Relaxed structures from a DFT study of the aqueous cleavage of the Zn-O bond of Zn(OH)(H2O)2-OZn(OH)(H2O)2 (a cluster model of an oxide of In, Ga, Zn or Sn, such as IGZO or ITO) by HF2⁻ with NH4⁺; 3 further explicit waters, its parts already together

They can include metastable forms and fragments. Learned potentials proposed many of the starting structures.

The reactants' complex (2 F, 21 H, 1 N, 10 O and 2 Zn atoms, singlet), relaxed in B3LYP-D4 in a continuum of water:
36
pbc="F F F"
O -2.926 -0.325 1.05
Zn -1.02 -0.415 1.255
O -0.243 -1.794 2.559
O -0.342 1.339 2.018
O 0.163 -0.678 -0.319
Zn 1.999 -0.039 0.044
O 2.178 1.007 1.667
O 3.13 -1.725 0.242
O 2.494 1.109 -1.548
F 0.736 2.828 -1.836
F 1.576 -3.225 1.529
N -0.986 0.813 -2.327
O -0.981 3.19 0.169
O -3.165 1.647 -0.666
O 0.269 -3.443 -0.742
H -3.28 -1.15 0.686
H 0.483 -2.385 2.164
H -0.884 -2.385 2.982
H -0.571 2.072 1.379
H 0.68 1.266 1.978
H 2.572 0.481 2.378
H 2.559 -2.385 0.768
H 3.355 -2.165 -0.593
H 1.8 1.863 -1.674
H 3.359 1.54 -1.464
H 0.168 -1.633 -0.556
H -0.358 1.652 -2.334
H -1.062 0.399 -3.258
H -1.918 1.096 -1.972
H -0.567 0.133 -1.639
H -1.798 2.754 -0.164
H -0.319 3.095 -0.564
H -4.083 1.949 -0.733
H -3.16 0.88 -0.006
H -0.588 -3.872 -0.603
H 0.732 -3.496 0.134

The products' complex (2 F, 21 H, 1 N, 10 O and 2 Zn atoms, singlet), relaxed in B3LYP-D4 in a continuum of water:
36
pbc="F F F"
O 3.118 1.869 0.882
Zn 1.915 0.464 0.349
O 2.541 -0.709 -1.218
O 0.336 1.525 -0.441
O 1.139 -0.79 1.627
Zn -2.31 -0.827 0.07
O -2.673 -0.819 -1.953
O -0.644 -1.963 0.19
O -1.882 0.985 0.645
F -3.749 -1.725 0.933
F 0.594 -2.084 -2.131
N -0.379 1.047 2.956
O -1.698 -3.152 -2.949
O -0.397 0.304 -2.867
O 1.591 3.12 2.67
H 3.92 1.52 1.294
H 2.917 -0.213 -1.962
H 1.805 -1.281 -1.604
H 0.49 2.482 -0.427
H -0.591 1.361 0.004
H -2.491 -1.727 -2.315
H -0.193 -2.043 -0.693
H 0.061 -1.551 0.803
H -2.584 1.615 0.428
H 1.803 -1.384 2.005
H -1.936 -0.276 -2.352
H -0.805 0.903 3.875
H 0.224 0.232 2.674
H 0.223 1.896 2.957
H -1.111 1.131 2.208
H -1.874 -3.948 -2.426
H -0.791 -2.859 -2.681
H 0.022 -0.574 -2.702
H -0.1 0.842 -2.102
H 1.308 3.947 2.252
H 2.203 2.684 2.001

An intermediate (2 F, 21 H, 1 N, 10 O and 2 Zn atoms, singlet), relaxed in B3LYP-D4 in a continuum of water:
36
pbc="F F F"
O 1.968 0.264 0.57
Zn 0.737 1.501 -0.289
O 1.285 2.156 -2.131
O 0.538 3.153 0.872
O -0.978 0.596 -0.543
Zn -0.883 -1.328 -0.909
O -2.168 -2.426 0.018
O 0.093 0.723 -3.978
O 1.046 -1.925 -0.438
F -0.775 -1.502 -2.876
F -0.528 2.407 2.976
N 0.61 -0.052 2.959
O -2.484 1.05 1.78
O 1.669 -2.578 -3.061
O -1.791 -1.574 2.457
H 2.901 0.519 0.54
H 0.844 1.614 -2.861
H 2.239 2.131 -2.305
H -0.004 3.853 0.476
H 0.085 2.897 1.764
H -1.969 -3.366 -0.105
H -0.282 -0.103 -3.573
H -0.667 1.197 -4.347
H 1.536 -1.121 -0.059
H 1.494 -2.167 -1.282
H -1.815 1.597 2.264
H -0.174 -0.717 2.81
H 1.226 -0.017 2.106
H 1.153 -0.333 3.779
H 0.207 0.907 3.099
H -1.559 0.773 0.231
H -2.341 0.136 2.114
H 0.764 -2.2 -3.168
H 2.255 -1.966 -3.533
H -1.955 -1.99 1.547
H -2.278 -2.11 3.098

An intermediate (2 F, 21 H, 1 N, 10 O and 2 Zn atoms, singlet), relaxed in B3LYP-D4 in a continuum of water:
36
pbc="F F F"
O -0.463 -2.564 -1.02
Zn 0.02 -0.696 -1.135
O 1.355 -0.299 0.339
O 0.957 -0.115 -2.85
O -1.398 0.634 -0.849
Zn -1.645 1.276 1.017
O 0.209 1.663 1.525
O 1.607 -2.51 1.916
O 0.819 3.517 -0.315
F -2.465 -0.138 2.08
F -2.829 2.817 1.04
N -1.309 -2.515 1.609
O 1.605 2.415 -2.625
O -1.763 4.546 -0.611
O 1.532 -4.111 -0.261
H -1.037 -2.853 -1.743
H 0.984 0.469 0.903
H 1.487 -1.065 0.953
H 1.318 2.804 -1.749
H 1.249 0.85 -2.782
H 0.348 1.836 2.466
H 2.389 -2.613 2.478
H 1.688 -3.192 1.198
H -0.06 3.939 -0.458
H 0.652 2.852 0.409
H -2.23 0.374 -1.269
H -1.134 -2.612 0.572
H -1.787 -1.599 1.813
H -0.387 -2.539 2.071
H -1.882 -3.293 1.948
H 1.751 -0.628 -3.067
H 2.561 2.567 -2.671
H -2.216 3.937 0.032
H -1.869 5.434 -0.238
H 0.753 -3.586 -0.621
H 1.19 -5.004 -0.103
